Relaxed structures from a DFT study of these cases:
- bis(ethylcyclopentadienyl)ruthenium adsorbed on a full inhibitor layer of chlorotrimethylsilane (bound by SiMe3Cl → SiC3H9* + Cl*; 2.2 per nm²) on bare TiN(100)
- the reaction [Cl]* + Ru(EtCp)2 → EtCp* + [Cl]Ru(EtCp) (Ru(EtCp)2 = bis(ethylcyclopentadienyl)ruthenium) at a full inhibitor layer of chlorotrimethylsilane (bound by SiMe3Cl → SiC3H9* + Cl*; 2.2 per nm²) on bare TiN(100)
- bis(ethylcyclopentadienyl)ruthenium adsorbed on a full inhibitor layer of chlorotrimethylsilane (bound by SiMe3Cl → SiC3H9* + Cl*; 2.2 per nm²), less one molecule per cell, on bare TiN(100)
- the reaction [Cl]* + Ru(EtCp)2 → EtCp* + [Cl]Ru(EtCp) (Ru(EtCp)2 = bis(ethylcyclopentadienyl)ruthenium) at a full inhibitor layer of chlorotrimethylsilane (bound by SiMe3Cl → SiC3H9* + Cl*; 2.2 per nm²), less one molecule per cell, on bare TiN(100)

They can include metastable forms and reference structures, such as a clean host or a free molecule. Learned potentials proposed many of the starting structures, and made any amorphous part.

A slab (C12Cl4H36N80Si4Ti80), relaxed in r2SCAN+rVV10 with the first 80 atoms held:
216
Lattice="13.3585 0 0 0 13.3585 0 0 0 25" pbc="T T F"
N 0 0 6
N 6.679 0 6
Ti 4.676 0.668 6
Ti 11.355 0.668 6
N 2.672 1.336 6
N 9.351 1.336 6
Ti 0.668 2.004 6
Ti 7.347 2.004 6
N 5.343 2.672 6
N 12.023 2.672 6
Ti 3.34 3.34 6
Ti 10.019 3.34 6
N 1.336 4.008 6
N 8.015 4.008 6
Ti 6.011 4.676 6
Ti 12.691 4.676 6
N 4.008 5.343 6
N 10.687 5.343 6
Ti 2.004 6.011 6
Ti 8.683 6.011 6
N 0 6.679 6
N 6.679 6.679 6
Ti 4.676 7.347 6
Ti 11.355 7.347 6
N 2.672 8.015 6
N 9.351 8.015 6
Ti 0.668 8.683 6
Ti 7.347 8.683 6
N 5.343 9.351 6
N 12.023 9.351 6
Ti 3.34 10.019 6
Ti 10.019 10.019 6
N 1.336 10.687 6
N 8.015 10.687 6
Ti 6.011 11.355 6
Ti 12.691 11.355 6
N 4.008 12.023 6
N 10.687 12.023 6
Ti 2.004 12.691 6
Ti 8.683 12.691 6
Ti 0 0 8.112
Ti 6.679 0 8.112
N 4.676 0.668 8.112
N 11.355 0.668 8.112
Ti 2.672 1.336 8.112
Ti 9.351 1.336 8.112
N 0.668 2.004 8.112
N 7.347 2.004 8.112
Ti 5.343 2.672 8.112
Ti 12.023 2.672 8.112
N 3.34 3.34 8.112
N 10.019 3.34 8.112
Ti 1.336 4.008 8.112
Ti 8.015 4.008 8.112
N 6.011 4.676 8.112
N 12.691 4.676 8.112
Ti 4.008 5.343 8.112
Ti 10.687 5.343 8.112
N 2.004 6.011 8.112
N 8.683 6.011 8.112
Ti 0 6.679 8.112
Ti 6.679 6.679 8.112
N 4.676 7.347 8.112
N 11.355 7.347 8.112
Ti 2.672 8.015 8.112
Ti 9.351 8.015 8.112
N 0.668 8.683 8.112
N 7.347 8.683 8.112
Ti 5.343 9.351 8.112
Ti 12.023 9.351 8.112
N 3.34 10.019 8.112
N 10.019 10.019 8.112
Ti 1.336 10.687 8.112
Ti 8.015 10.687 8.112
N 6.011 11.355 8.112
N 12.691 11.355 8.112
Ti 4.008 12.023 8.112
Ti 10.687 12.023 8.112
N 2.004 12.691 8.112
N 8.683 12.691 8.112
N 6.676 -0.001 10.244
N 13.351 0.001 10.235
Ti 4.658 0.672 10.207
Ti 11.336 0.673 10.21
Ti 0.689 1.988 10.231
Ti 7.37 1.99 10.229
N 5.35 2.676 10.234
N 12.025 2.684 10.233
Ti 3.326 3.328 10.219
Ti 9.999 3.336 10.22
N 1.338 4.016 10.245
N 8.016 4.015 10.247
Ti 6.031 4.701 10.221
Ti 12.706 4.707 10.217
N 4.007 5.34 10.247
N 10.684 5.346 10.249
Ti 2.001 6.041 10.228
Ti 8.676 6.041 10.235
N 13.355 6.679 10.248
Ti 4.684 7.347 10.232
Ti 11.359 7.357 10.239
Ti 0.681 8.661 10.237
Ti 7.361 8.669 10.222
Ti 3.316 9.996 10.234
Ti 9.985 10.005 10.224
N 1.338 10.685 10.242
Ti 6.051 11.342 10.22
N 4.014 12.014 10.232
N 10.691 12.015 10.246
Ti 1.997 12.711 10.224
Ti 8.687 12.694 10.228
N 2.675 1.338 10.259
N 9.351 1.338 10.26
N 6.676 6.68 10.253
N 2.68 8.011 10.271
N 9.354 8.015 10.273
N 5.347 9.351 10.253
N 12.023 9.356 10.258
N 8.013 10.687 10.251
Ti 12.708 11.352 10.276
Ti 0.027 0.101 12.248
Ti 5.33 2.665 12.218
Ti 11.993 2.691 12.212
Ti 4.022 12.051 12.209
Ti 10.612 12.058 12.232
Ti 6.697 0.003 12.276
N 4.689 0.667 12.303
N 11.363 0.673 12.303
N 7.337 2.01 12.346
N 3.349 3.345 12.323
N 10.022 3.355 12.325
Ti 1.335 3.988 12.263
Ti 8.017 3.996 12.272
N 6.005 4.64 12.28
N 12.687 4.648 12.289
Ti 4.015 5.334 12.263
Ti 10.695 5.357 12.269
N 2.011 5.996 12.338
N 8.68 6.002 12.334
N 4.69 7.338 12.32
N 11.354 7.349 12.336
N 7.335 8.682 12.349
Ti 11.984 9.281 12.259
Ti 5.324 9.358 12.271
N 3.359 10.028 12.345
Ti 1.427 10.646 12.271
N 5.982 11.363 12.289
N 2.009 12.692 12.318
N 8.688 12.7 12.321
Ti 9.363 1.357 12.448
N 0.66 2.023 12.357
Ti 0.021 6.679 12.407
Ti 6.673 6.686 12.417
N 0.66 8.682 12.372
N 10.018 10.037 12.353
Ti 8.012 10.68 12.401
Ti 2.702 1.336 12.453
Ti 2.692 7.976 12.467
Ti 9.329 8.01 12.479
N 12.701 11.372 12.592
H 1.928 10.151 14.434
Si 12.979 11.462 14.359
H 7.015 0.393 14.541
H 7.461 3.505 14.458
H 3.804 5.387 14.533
H 0.13 0.617 14.553
H 0.822 3.635 14.571
H 10.485 5.615 14.586
H 4.917 10.231 14.597
H 11.259 3.993 14.709
H 5.389 12.987 14.673
Cl 2.813 1.28 14.799
Cl 9.497 1.335 14.794
H 4.633 3.817 14.76
Cl 2.849 7.912 14.805
Cl 9.354 7.962 14.806
Si 6.325 5.766 14.908
Si 13 5.88 14.913
H 11.885 9.28 14.882
C 1.365 10.983 14.879
Si 7.234 11.199 14.894
H 2.004 11.866 14.946
H 11.791 0.249 14.975
H 8.629 4.728 15.044
C 4.635 4.873 15.045
H 6.113 8.953 14.962
H 10.719 10.591 15.001
C 6.431 12.936 15.002
C 12.811 13.22 14.981
C 7.601 4.372 15.128
C 11.295 5.03 15.054
C 5.81 9.98 15.19
C 11.763 10.331 15.182
C 0.889 4.492 15.264
H 1.916 4.858 15.266
H 1.215 10.598 15.895
H 13.154 13.169 16.022
H 7.517 3.912 16.12
H 4.304 4.901 16.089
H 10.978 5.003 16.103
H 6.414 13.248 16.052
H 0.711 4.034 16.244
H 5.455 9.968 16.226
H 0.502 7.776 16.331
H 11.924 10.335 16.265
H 9.133 11.925 16.333
C 13.034 7.067 16.382
H 12.092 7.618 16.432
C 8.382 11.133 16.389
C 6.398 6.791 16.491
H 7.272 7.439 16.545
H 8.886 10.171 16.478
H 5.5 7.405 16.588
H 6.425 6.101 17.342
H 13.131 6.495 17.311
H 7.793 11.299 17.298

A slab (C19Cl3H45N80Si4Ti80), relaxed in r2SCAN+rVV10 with the first 80 atoms held:
231
Lattice="13.3585 0 0 0 13.3585 0 0 0 30" pbc="T T F"
N 0 0 6
N 6.679 0 6
Ti 4.676 0.668 6
Ti 11.355 0.668 6
N 2.672 1.336 6
N 9.351 1.336 6
Ti 0.668 2.004 6
Ti 7.347 2.004 6
N 5.343 2.672 6
N 12.023 2.672 6
Ti 3.34 3.34 6
Ti 10.019 3.34 6
N 1.336 4.008 6
N 8.015 4.008 6
Ti 6.011 4.676 6
Ti 12.691 4.676 6
N 4.008 5.343 6
N 10.687 5.343 6
Ti 2.004 6.011 6
Ti 8.683 6.011 6
N 0 6.679 6
N 6.679 6.679 6
Ti 4.676 7.347 6
Ti 11.355 7.347 6
N 2.672 8.015 6
N 9.351 8.015 6
Ti 0.668 8.683 6
Ti 7.347 8.683 6
N 5.343 9.351 6
N 12.023 9.351 6
Ti 3.34 10.019 6
Ti 10.019 10.019 6
N 1.336 10.687 6
N 8.015 10.687 6
Ti 6.011 11.355 6
Ti 12.691 11.355 6
N 4.008 12.023 6
N 10.687 12.023 6
Ti 2.004 12.691 6
Ti 8.683 12.691 6
Ti 0 0 8.112
Ti 6.679 0 8.112
N 4.676 0.668 8.112
N 11.355 0.668 8.112
Ti 2.672 1.336 8.112
Ti 9.351 1.336 8.112
N 0.668 2.004 8.112
N 7.347 2.004 8.112
Ti 5.343 2.672 8.112
Ti 12.023 2.672 8.112
N 3.34 3.34 8.112
N 10.019 3.34 8.112
Ti 1.336 4.008 8.112
Ti 8.015 4.008 8.112
N 6.011 4.676 8.112
N 12.691 4.676 8.112
Ti 4.008 5.343 8.112
Ti 10.687 5.343 8.112
N 2.004 6.011 8.112
N 8.683 6.011 8.112
Ti 0 6.679 8.112
Ti 6.679 6.679 8.112
N 4.676 7.347 8.112
N 11.355 7.347 8.112
Ti 2.672 8.015 8.112
Ti 9.351 8.015 8.112
N 0.668 8.683 8.112
N 7.347 8.683 8.112
Ti 5.343 9.351 8.112
Ti 12.023 9.351 8.112
N 3.34 10.019 8.112
N 10.019 10.019 8.112
Ti 1.336 10.687 8.112
Ti 8.015 10.687 8.112
N 6.011 11.355 8.112
N 12.691 11.355 8.112
Ti 4.008 12.023 8.112
Ti 10.687 12.023 8.112
N 2.004 12.691 8.112
N 8.683 12.691 8.112
N 13.353 0.001 10.239
Ti 4.66 0.686 10.206
Ti 11.334 0.668 10.222
Ti 0.694 1.997 10.233
Ti 7.358 1.995 10.238
N 12.026 2.68 10.235
Ti 3.334 3.334 10.237
Ti 9.998 3.325 10.215
N 1.342 4.018 10.244
Ti 6.013 4.688 10.237
Ti 12.71 4.703 10.212
N 10.682 5.343 10.247
Ti 2.006 6.039 10.236
Ti 8.668 6.035 10.224
N 6.672 6.678 10.247
Ti 4.682 7.345 10.237
Ti 11.36 7.361 10.228
Ti 0.671 8.656 10.225
Ti 7.361 8.674 10.222
N 12.021 9.353 10.242
Ti 3.326 9.995 10.222
Ti 9.994 10.01 10.239
N 1.336 10.688 10.236
N 8.018 10.686 10.247
Ti 6.054 11.34 10.215
N 4.018 12.018 10.225
Ti 2.005 12.72 10.219
Ti 8.699 12.693 10.239
N 6.681 13.357 10.241
N 2.677 1.345 10.256
N 9.348 1.336 10.265
N 5.347 2.676 10.253
N 8.01 4.013 10.252
N 4.005 5.344 10.257
N 13.356 6.675 10.25
N 2.678 8.014 10.268
N 9.353 8.013 10.267
N 5.349 9.35 10.25
Ti 12.691 11.346 10.269
N 10.691 12.015 10.253
Ti 0.043 0.095 12.232
Ti 12.004 2.685 12.218
Ti 10.692 5.351 12.249
Ti 1.432 10.677 12.229
Ti 4.022 12.044 12.193
N 4.684 0.643 12.275
N 11.373 0.677 12.331
Ti 5.315 2.649 12.293
N 3.338 3.354 12.339
N 10.021 3.359 12.308
Ti 1.338 3.998 12.273
Ti 8.005 4.001 12.277
N 12.688 4.647 12.288
N 6.003 4.651 12.3
Ti 4.012 5.352 12.299
N 2.006 6.013 12.349
N 8.678 5.995 12.314
N 11.353 7.333 12.318
N 4.677 7.357 12.331
N 0.661 8.684 12.315
N 7.342 8.677 12.337
Ti 11.991 9.26 12.268
Ti 5.322 9.361 12.28
N 3.354 10.044 12.332
N 5.996 11.36 12.286
Ti 10.611 12.069 12.268
N 2.012 12.696 12.343
N 8.685 12.697 12.35
Ti 6.708 13.344 12.258
Ti 2.699 1.355 12.44
N 0.674 2.019 12.363
N 7.33 2.003 12.351
Ti 0.004 6.654 12.408
Ti 6.688 6.7 12.397
Ti 2.659 8.011 12.449
N 10.021 10.025 12.362
Ti 8.021 10.662 12.403
Ti 9.353 1.375 12.456
Ti 9.331 7.996 12.456
N 12.711 11.361 12.571
Si 12.658 11.1 14.336
H 5.447 1.46 14.413
H 4.334 4.495 14.416
H 11.58 8.681 14.404
H 3.138 0.143 14.546
H 7.156 3.55 14.548
H 1.265 3.736 14.471
H 11.136 4.007 14.501
H 4.901 10.208 14.496
H 5.657 12.758 14.51
H 3.962 6.276 14.58
H 0.051 0.679 14.663
H 1.737 10.7 14.727
H 7.298 0.075 14.828
C 3.213 1.21 14.774
Cl 9.427 1.536 14.797
H 8.536 4.675 14.766
Cl 9.367 7.813 14.786
Cl 2.598 8.222 14.801
H 5.938 8.763 14.757
C 12.36 9.325 14.828
H 10.275 11.547 14.759
H 11.139 13.103 14.787
C 4.549 1.805 14.906
C 4.553 5.43 14.949
Si 13.012 5.777 14.934
Si 6.381 5.947 14.934
H 13.293 8.768 14.888
Si 7.277 10.91 14.948
C 11.22 12.046 15.032
H 1.38 12.421 14.994
H 13.142 2.363 15.103
C 7.52 4.428 15.099
C 5.742 9.795 15.075
C 0.982 11.416 15.09
C 6.57 12.659 15.109
C 1.113 4.591 15.153
C 11.401 4.802 15.208
H 2.039 5.166 15.169
H 10.558 5.499 15.268
C 13.285 1.363 15.511
H 11.975 9.454 15.847
C 2.473 1.697 15.925
H 12.368 1.078 16.027
C 4.567 2.61 16.023
H 4.156 5.242 15.95
H 1.033 4.089 16.123
H 7.649 4.066 16.124
H 5.341 9.715 16.09
H 11.246 11.979 16.124
H 6.258 12.921 16.126
H 11.445 4.3 16.182
H 0.899 11.174 16.155
C 1.126 1.291 16.449
H 5.413 3.185 16.372
H 9.019 9.869 16.473
C 8.308 10.693 16.52
C 3.293 2.559 16.632
C 13.082 6.75 16.558
C 6.532 6.902 16.56
H 0.57 7.432 16.624
H 7.392 7.566 16.616
H 12.159 7.305 16.728
H 5.627 7.484 16.739
H 8.849 11.618 16.731
H 1.187 0.27 16.848
H 0.912 1.92 17.319
H 13.177 6.015 17.366
H 6.615 6.166 17.368
H 7.629 10.511 17.36
H 2.999 3.096 17.526

A slab (C12Cl4H36N80Si4Ti80), relaxed in r2SCAN+rVV10 with the first 80 atoms held:
216
Lattice="13.3585 0 0 0 13.3585 0 0 0 25" pbc="T T F"
N 0 0 6
N 6.679 0 6
Ti 4.676 0.668 6
Ti 11.355 0.668 6
N 2.672 1.336 6
N 9.351 1.336 6
Ti 0.668 2.004 6
Ti 7.347 2.004 6
N 5.343 2.672 6
N 12.023 2.672 6
Ti 3.34 3.34 6
Ti 10.019 3.34 6
N 1.336 4.008 6
N 8.015 4.008 6
Ti 6.011 4.676 6
Ti 12.691 4.676 6
N 4.008 5.343 6
N 10.687 5.343 6
Ti 2.004 6.011 6
Ti 8.683 6.011 6
N 0 6.679 6
N 6.679 6.679 6
Ti 4.676 7.347 6
Ti 11.355 7.347 6
N 2.672 8.015 6
N 9.351 8.015 6
Ti 0.668 8.683 6
Ti 7.347 8.683 6
N 5.343 9.351 6
N 12.023 9.351 6
Ti 3.34 10.019 6
Ti 10.019 10.019 6
N 1.336 10.687 6
N 8.015 10.687 6
Ti 6.011 11.355 6
Ti 12.691 11.355 6
N 4.008 12.023 6
N 10.687 12.023 6
Ti 2.004 12.691 6
Ti 8.683 12.691 6
Ti 0 0 8.112
Ti 6.679 0 8.112
N 4.676 0.668 8.112
N 11.355 0.668 8.112
Ti 2.672 1.336 8.112
Ti 9.351 1.336 8.112
N 0.668 2.004 8.112
N 7.347 2.004 8.112
Ti 5.343 2.672 8.112
Ti 12.023 2.672 8.112
N 3.34 3.34 8.112
N 10.019 3.34 8.112
Ti 1.336 4.008 8.112
Ti 8.015 4.008 8.112
N 6.011 4.676 8.112
N 12.691 4.676 8.112
Ti 4.008 5.343 8.112
Ti 10.687 5.343 8.112
N 2.004 6.011 8.112
N 8.683 6.011 8.112
Ti 0 6.679 8.112
Ti 6.679 6.679 8.112
N 4.676 7.347 8.112
N 11.355 7.347 8.112
Ti 2.672 8.015 8.112
Ti 9.351 8.015 8.112
N 0.668 8.683 8.112
N 7.347 8.683 8.112
Ti 5.343 9.351 8.112
Ti 12.023 9.351 8.112
N 3.34 10.019 8.112
N 10.019 10.019 8.112
Ti 1.336 10.687 8.112
Ti 8.015 10.687 8.112
N 6.011 11.355 8.112
N 12.691 11.355 8.112
Ti 4.008 12.023 8.112
Ti 10.687 12.023 8.112
N 2.004 12.691 8.112
N 8.683 12.691 8.112
N 13.354 0 10.231
Ti 4.678 0.638 10.214
Ti 11.328 0.663 10.213
N 2.677 1.339 10.233
Ti 0.663 1.993 10.226
Ti 7.369 1.993 10.235
N 5.35 2.671 10.236
N 12.02 2.683 10.228
Ti 10.002 3.335 10.216
Ti 3.338 3.353 10.224
N 1.34 4.014 10.242
N 8.018 4.015 10.248
Ti 6.034 4.705 10.222
Ti 12.711 4.71 10.214
N 4.01 5.346 10.245
N 10.684 5.344 10.245
Ti 2.003 6.037 10.226
Ti 8.675 6.039 10.235
N 0 6.678 10.243
Ti 4.678 7.348 10.241
Ti 11.358 7.352 10.227
Ti 0.689 8.65 10.224
Ti 7.358 8.675 10.23
Ti 3.341 10.018 10.239
Ti 9.987 10.01 10.22
N 1.334 10.678 10.244
Ti 6.022 11.35 10.241
N 10.684 12.015 10.246
Ti 2.014 12.683 10.205
Ti 8.684 12.69 10.244
N 9.349 1.337 10.266
N 6.676 6.683 10.253
N 2.683 8.017 10.273
N 9.353 8.015 10.27
N 5.349 9.35 10.26
N 12.025 9.354 10.25
N 8.005 10.689 10.257
Ti 12.692 11.362 10.268
N 4.011 12.015 10.264
N 6.682 13.356 10.251
Ti 2.69 1.343 12.222
Ti 5.336 2.669 12.215
Ti 12.001 2.689 12.209
Ti 11.993 9.27 12.235
Ti 1.411 10.645 12.24
Ti 6.694 -0.001 12.294
Ti 0.028 0.099 12.25
N 4.675 0.685 12.326
N 11.37 0.669 12.3
N 10.025 3.362 12.306
Ti 1.335 3.986 12.26
Ti 8.019 3.998 12.274
N 6.007 4.643 12.285
N 12.689 4.649 12.288
Ti 4.01 5.329 12.266
Ti 10.697 5.355 12.262
N 2.014 5.999 12.336
N 8.686 6.007 12.34
N 4.688 7.339 12.326
N 11.366 7.342 12.315
Ti 5.322 9.365 12.297
N 3.34 10.018 12.333
N 10.021 10.027 12.329
N 5.982 11.368 12.304
Ti 10.612 12.051 12.26
N 1.976 12.703 12.265
N 8.688 12.702 12.348
Ti 9.369 1.367 12.447
N 0.672 2.02 12.365
N 7.341 2.009 12.36
N 3.348 3.334 12.364
Ti 0.023 6.671 12.402
Ti 6.683 6.688 12.417
N 0.661 8.677 12.352
N 7.346 8.677 12.356
Ti 8.023 10.666 12.404
Ti 3.991 12.062 12.429
Ti 2.685 7.985 12.489
Ti 9.34 8.01 12.473
N 12.701 11.361 12.58
H 7.443 3.481 14.448
H 4.954 10.025 14.417
Si 12.707 11.613 14.354
H 5.964 13.264 14.384
H 12.999 0.849 14.462
H 0.779 3.592 14.541
H 3.865 5.517 14.612
H 10.511 5.632 14.571
H 10.229 12.25 14.609
H 4.647 3.904 14.746
H 11.257 3.997 14.692
Cl 9.689 1.491 14.787
Cl 2.824 7.969 14.803
Cl 9.554 8.031 14.8
Cl 3.561 12.234 14.76
Si 6.393 5.78 14.92
Si 13.021 5.861 14.918
H 6.199 8.811 14.907
H 1.463 10.353 14.865
Si 7.247 11.056 14.928
C 0.064 13.283 14.871
H 1.156 13.312 14.852
H 8.667 4.663 14.998
C 11.306 5.031 15.044
H 0.054 9.305 15.021
H 10.532 10.531 14.97
C 10.966 11.532 15.001
H 7.6 0.158 15.101
C 7.628 4.346 15.109
C 4.678 4.943 15.088
C 5.815 9.822 15.073
C 6.713 12.878 15.095
C 0.901 4.444 15.233
H 1.934 4.793 15.194
C 0.408 10.328 15.164
H 13.121 13.327 15.923
H 6.198 13.03 16.049
H 7.56 3.893 16.105
H 4.374 4.928 16.141
H 10.976 5 16.089
H 5.344 9.822 16.061
H 11.043 11.827 16.053
H 0.748 4 16.224
H 0.422 10.526 16.242
C 13.093 6.974 16.44
H 12.274 7.697 16.422
C 6.544 6.783 16.513
H 7.425 7.424 16.535
H 0.679 7.511 16.522
H 8.779 9.916 16.6
C 8.192 10.832 16.552
H 5.659 7.404 16.661
H 8.844 11.682 16.753
H 12.966 6.357 17.336
H 6.607 6.082 17.353
H 7.443 10.797 17.351

A slab (C23Cl3H45N80RuSi3Ti80), relaxed in r2SCAN+rVV10 with the first 80 atoms held:
235
Lattice="13.3585 0 0 0 13.3585 0 0 0 27.5" pbc="T T F"
N 0 0 6
N 6.679 0 6
Ti 4.676 0.668 6
Ti 11.355 0.668 6
N 2.672 1.336 6
N 9.351 1.336 6
Ti 0.668 2.004 6
Ti 7.347 2.004 6
N 5.343 2.672 6
N 12.023 2.672 6
Ti 3.34 3.34 6
Ti 10.019 3.34 6
N 1.336 4.008 6
N 8.015 4.008 6
Ti 6.011 4.676 6
Ti 12.691 4.676 6
N 4.008 5.343 6
N 10.687 5.343 6
Ti 2.004 6.011 6
Ti 8.683 6.011 6
N 0 6.679 6
N 6.679 6.679 6
Ti 4.676 7.347 6
Ti 11.355 7.347 6
N 2.672 8.015 6
N 9.351 8.015 6
Ti 0.668 8.683 6
Ti 7.347 8.683 6
N 5.343 9.351 6
N 12.023 9.351 6
Ti 3.34 10.019 6
Ti 10.019 10.019 6
N 1.336 10.687 6
N 8.015 10.687 6
Ti 6.011 11.355 6
Ti 12.691 11.355 6
N 4.008 12.023 6
N 10.687 12.023 6
Ti 2.004 12.691 6
Ti 8.683 12.691 6
Ti 0 0 8.112
Ti 6.679 0 8.112
N 4.676 0.668 8.112
N 11.355 0.668 8.112
Ti 2.672 1.336 8.112
Ti 9.351 1.336 8.112
N 0.668 2.004 8.112
N 7.347 2.004 8.112
Ti 5.343 2.672 8.112
Ti 12.023 2.672 8.112
N 3.34 3.34 8.112
N 10.019 3.34 8.112
Ti 1.336 4.008 8.112
Ti 8.015 4.008 8.112
N 6.011 4.676 8.112
N 12.691 4.676 8.112
Ti 4.008 5.343 8.112
Ti 10.687 5.343 8.112
N 2.004 6.011 8.112
N 8.683 6.011 8.112
Ti 0 6.679 8.112
Ti 6.679 6.679 8.112
N 4.676 7.347 8.112
N 11.355 7.347 8.112
Ti 2.672 8.015 8.112
Ti 9.351 8.015 8.112
N 0.668 8.683 8.112
N 7.347 8.683 8.112
Ti 5.343 9.351 8.112
Ti 12.023 9.351 8.112
N 3.34 10.019 8.112
N 10.019 10.019 8.112
Ti 1.336 10.687 8.112
Ti 8.015 10.687 8.112
N 6.011 11.355 8.112
N 12.691 11.355 8.112
Ti 4.008 12.023 8.112
Ti 10.687 12.023 8.112
N 2.004 12.691 8.112
N 8.683 12.691 8.112
N 13.353 0 10.245
Ti 4.656 0.673 10.22
Ti 11.331 0.666 10.22
Ti 0.691 1.991 10.23
Ti 7.371 1.992 10.241
N 5.349 2.677 10.244
N 12.027 2.673 10.241
Ti 3.322 3.323 10.221
Ti 10.001 3.333 10.228
N 1.336 4.015 10.248
N 8.013 4.007 10.248
Ti 6.031 4.698 10.227
Ti 12.705 4.7 10.224
N 4.003 5.343 10.249
N 10.684 5.344 10.247
Ti 1.986 6.047 10.23
Ti 8.665 6.017 10.235
N 6.679 6.681 10.242
N 13.355 6.678 10.249
Ti 11.378 7.346 10.235
Ti 4.685 7.354 10.226
Ti 0.678 8.656 10.228
Ti 7.339 8.675 10.232
Ti 3.328 9.993 10.234
Ti 9.991 10.031 10.23
N 1.339 10.685 10.247
N 8.014 10.688 10.248
Ti 6.048 11.346 10.233
Ti 12.699 11.348 10.209
N 4.011 12.014 10.239
N 10.689 12.02 10.245
Ti 2.008 12.719 10.221
Ti 8.685 12.694 10.236
N 6.676 0.001 10.253
N 2.673 1.338 10.263
N 9.352 1.334 10.269
N 2.677 8.015 10.273
N 9.355 8.016 10.254
N 5.342 9.355 10.254
N 12.021 9.352 10.251
Ti 5.329 2.673 12.231
Ti 12.016 2.661 12.223
Ti 4.01 5.353 12.238
Ti 3.995 12.031 12.224
Ti 6.683 0.009 12.281
N 4.683 0.664 12.316
N 11.377 0.661 12.321
N 10.029 3.349 12.324
N 3.345 3.364 12.326
Ti 1.337 4.005 12.263
Ti 8.011 3.999 12.283
N 12.684 4.646 12.294
N 5.994 4.661 12.338
Ti 10.693 5.343 12.262
N 2.006 6.001 12.329
N 8.703 6.013 12.332
N 4.691 7.342 12.33
Ti 9.35 8.02 12.255
Ti 5.337 9.35 12.273
Ti 12.02 9.368 12.262
Ti 1.329 10.675 12.254
N 5.98 11.361 12.303
N 12.701 11.356 12.284
Ti 10.7 12.026 12.256
N 2.001 12.688 12.33
N 8.692 12.697 12.328
Ti 0.011 13.346 12.257
N 0.655 2.007 12.352
N 7.336 2.006 12.362
Ti 6.672 6.678 12.41
Ti 13.347 6.698 12.41
N 11.34 7.358 12.367
N 0.66 8.686 12.36
N 7.348 8.684 12.364
N 3.339 10.032 12.35
N 10.021 10.023 12.39
Ti 8.032 10.69 12.407
Ti 2.675 1.347 12.45
Ti 9.366 1.335 12.453
Ti 2.673 8.01 12.467
H 8.625 4.089 14.47
H 7.112 0.33 14.599
H 0.849 3.643 14.572
H 10.456 5.53 14.576
H 2.764 12.104 14.641
H 11.274 3.952 14.727
H 4.943 10.218 14.66
H 5.464 12.961 14.679
Cl 9.56 1.34 14.809
Cl 2.822 1.476 14.783
Cl 2.814 7.884 14.806
H 6.941 3.639 14.876
Si 12.991 5.87 14.908
Si 7.27 11.147 14.899
Si 7.122 6.158 14.968
H 9.35 7.402 14.958
H 6.085 8.912 15.03
H 11.251 9.864 15.048
C 6.494 12.89 15.043
C 7.743 4.358 15.076
C 11.292 4.993 15.06
C 12.084 10.555 15.106
C 11.982 11.988 15.128
H 11.074 12.581 15.091
C 0.927 4.519 15.237
H 1.941 4.923 15.171
H 0.533 9.218 15.237
C 0.115 10.214 15.22
C 5.832 9.953 15.252
C 0.884 11.424 15.331
C 13.31 12.523 15.26
H 0.215 0.211 15.353
H 2.781 10.487 15.368
C 2.379 11.498 15.473
C 8.51 7.266 15.654
H 8.114 8.257 15.88
H 4.946 5.473 15.981
H 8.095 4.128 16.088
H 10.976 4.969 16.109
H 6.449 13.193 16.096
H 0.823 4.08 16.237
C 5.734 6.183 16.249
H 5.26 7.16 16.345
H 5.486 9.975 16.292
H 9.122 10.185 16.331
C 8.491 11.074 16.343
H 9.147 11.948 16.312
C 13.004 6.987 16.431
H 12.23 7.759 16.384
H 8.938 6.86 16.577
H 0.607 7.48 16.562
H 3.966 12.274 16.715
C 2.885 12.129 16.765
H 2.426 13.103 16.932
Ru 12.787 11.3 17.009
H 6.124 5.888 17.23
H 12.81 6.377 17.321
H 7.951 11.096 17.297
H 2.082 9.208 17.611
H 2.656 11.485 17.61
H 10.272 10.857 18.359
C 11.309 11.061 18.572
H 11.39 13.299 18.565
H 1.194 8.146 18.696
C 1.939 8.942 18.66
H 12.209 9.018 18.744
C 11.901 12.355 18.681
C 12.338 10.09 18.77
H 2.877 8.538 19.043
C 0.209 10.774 19.032
C 13.291 12.174 18.958
H 0.661 12.959 19.096
C 1.493 10.147 19.478
H 2.275 10.91 19.494
H 1.359 9.842 20.523
